Computed properties of CrMn2Ni (Fm-3m)

The starting structure is a guess, made by putting other elements into another crystal's structure, and relaxing or resizing it with learned potentials.

PBEsol: plane-wave DFT (our DFT code), gave the structure
PET-OMat-S: machine-learned potential, relaxed for itself
r2SCAN: meta-GGA DFT (our DFT code), relaxed for itself

Computing times, on virtual CPUs of a shared AMD EPYC server
Method | k-points | One run
PBEsol (our DFT code) | 11×11×11 | 19 s on 1 CPU
r2SCAN (our DFT code) | 11×11×11 | 21 s on 1 CPU
rMS-RPBEl (VASP) | 11×11×11 | not given
PET-OMat-S | n/a | under 1 s on 1 CPU
PBEsol+DMFT (w2dynamics) | 10×10×10 | not given
One run is the wall time to compute the 4-atom cell from scratch, at fixed geometry with those k-points, plus any analysis of its bands, orbitals and charges, which differs between methods. DMFT's k-points and times are for primitive cells, which can have fewer atoms, and one run covers its bands and all the iterations of its loop.

The formation energy's elemental references include antiferromagnetic fcc Mn. The Fermi velocity is from interpolated bands, which at times puts it 10 to 20% too low. The density of states is a broadened average over interpolated bands, and can be 20% or more from the value at the Fermi level itself. Bulk CrMn2Ni was computed with parallel spins. At its relaxed geometry under PBEsol, one antiparallel start ends about 100 meV per magnetic atom higher, and no other order was tried. A review of the runs doubts the spin moment per atom, formation energy, volume per atom and density of states from r2SCAN (our DFT code), as the run may have ended in a false, metastable or unconverged electronic or spin state.

Property | Method and value
Formation energy (eV/atom) | PET-OMat-S gives −0.016
Spin moment per atom (μB) | r2SCAN gives 3.01
Volume per atom (Å³) | PET-OMat-S gives 12.32
Bulk modulus (GPa) | PET-OMat-S gives 137
Density of states at E_F (states/eV per atom) | r2SCAN gives 0.44
Mean Fermi velocity (10⁵ m/s) | r2SCAN gives 1.9

The hybrid HSE06 in our DFT code has no result, as its electronic state failed the program's own checks. The hybrid HISS in our DFT code has no result, as its electronic state failed the program's own checks. Dynamical mean-field theory (PBEsol+DMFT in w2dynamics; U = 4.5 eV and J = 0.7 eV on Cr d; U = 6 eV and J = 0.76 eV on Mn d; U = 8.5 eV and J = 0.93 eV on Ni d) describes the paramagnet at 600 K. Such results depend on U and J. The paramagnet is a metal whose quasiparticles are damped, so its mass enhancement is rough. It has a mass enhancement of 3.2 and unscreened d moments of up to 1.8 μB.

At 0 K, PBEsol finds no imaginary vibration at the zone centre. In PBEsol it is unstable against its elements.

The crystal is cubic, Fm-3m (No. 225), with a = 5.645 Å. Its sites are Cr 4a (0, 0, 0); Mn 8c (1/4, 1/4, 1/4); Ni 4b (0, 0, 1/2).